Relaxed structures: Mn13Si3

One point defect at a time was put into Mn13Si3: Mn vacancy (site 1 of 4); Si-on-Mn antisite (site 2 of 4). The perfect cell has 32 atoms. Its lattice was held, and the atoms relaxed.

Mn13Si3 (Pm-3m), spin-polarized, relaxed in PBEsol:
{"group": "Pm-3m", "cell": {"a": 5.534}, "sites": [["Mn", "1a", 0, 0, 0], ["Mn", "1b", 0.5, 0.5, 0.5], ["Mn", "3c", 0, 0.5, 0.5], ["Mn", "8g", 0.2504, 0.2504, 0.2504], ["Si", "3d", 0, 0, 0.5]]}

A neutral Mn vacancy (site 1 of 4) in Mn13Si3 (Pm-3m), 32-atom cell, spin-polarized, relaxed in PBEsol (doubtful):
{"group": "Fm-3m", "cell": {"a": 11.068}, "sites": [["Mn", "4b", 0, 0, 0.5], ["Mn", "8c", 0.25, 0.25, 0.25], ["Mn", "24d", 0, 0.25, 0.25], ["Mn", "32f", 0.1251, 0.1251, 0.3749], ["Mn", "32f", 0.1255, 0.1255, 0.1255], ["Si", "24e", 0, 0, 0.2481]]}

A neutral Si-on-Mn antisite (site 2 of 4) in Mn13Si3 (Pm-3m), 32-atom cell, spin-polarized, relaxed in PBEsol:
{"group": "Fm-3m", "cell": {"a": 11.068}, "sites": [["Mn", "4b", 0, 0, 0.5], ["Mn", "8c", 0.25, 0.25, 0.25], ["Mn", "24e", 0, 0, 0.2512], ["Mn", "32f", 0.124, 0.124, 0.376], ["Mn", "32f", 0.1254, 0.1254, 0.1254], ["Si", "4a", 0, 0, 0], ["Si", "24d", 0, 0.25, 0.25]]}
